Relaxed surfaces of ScB2 (P6/mmm)

Miller indices refer to the conventional cell with roughly a = 3.1 Å, c = 3.5 Å. A slab's termination, or an adsorbate's site, needn't be the most stable one. Unless it was free, the lattice is the bulk crystal's, which may come from another functional.

A (0001) slab with Sc beyond the crystal's formula (8 B and 5 Sc atoms), relaxed in r2SCAN:
13
Lattice="3.1422 0 0 -1.5711 2.7213 0 0 0 29.0054" pbc="T T F"
Sc 0 0 7.479
B 1.571 0.907 9.196
B 0 1.814 9.196
Sc 0 0 10.98
B 1.571 0.907 12.738
B 0 1.814 12.738
Sc 0 0 14.503
B 1.571 0.907 16.268
B 0 1.814 16.268
Sc 0 0 18.026
B 1.571 0.907 19.81
B 0 1.814 19.81
Sc 0 0 21.527

A (0001) slab (16 B and 8 Sc atoms), relaxed in r2SCAN:
24
Lattice="3.1422 0 0 0 5.4425 0 0 0 29.0054" pbc="T T F"
Sc 0 0 7.628
B 1.571 0.949 9.196
B 0 1.818 9.223
B 0 3.625 9.223
B 1.571 4.494 9.196
Sc 0 0 10.959
Sc 1.571 2.721 10.975
B 0 1.81 12.731
B 0 3.632 12.731
B 1.571 0.901 12.75
B 1.571 4.542 12.75
Sc 0 0 14.503
Sc 1.571 2.721 14.503
B 1.571 0.901 16.255
B 0 1.81 16.274
B 0 3.632 16.274
B 1.571 4.542 16.255
Sc 0 0 18.046
Sc 1.571 2.721 18.031
B 1.571 0.949 19.809
B 0 1.818 19.783
B 0 3.625 19.783
B 1.571 4.494 19.809
Sc 0 0 21.378

A (0001) slab with B2 beyond the crystal's formula (8 B and 3 Sc atoms), relaxed in r2SCAN:
11
Lattice="3.1422 0 0 -1.5711 2.7213 0 0 0 25.479" pbc="T T F"
B 1.571 0.907 7.561
B 0 1.814 7.561
Sc 0 0 9.145
B 1.571 0.907 10.982
B 0 1.814 10.982
Sc 0 0 12.74
B 1.571 0.907 14.497
B 0 1.814 14.497
Sc 0 0 16.334
B 1.571 0.907 17.918
B 0 1.814 17.918
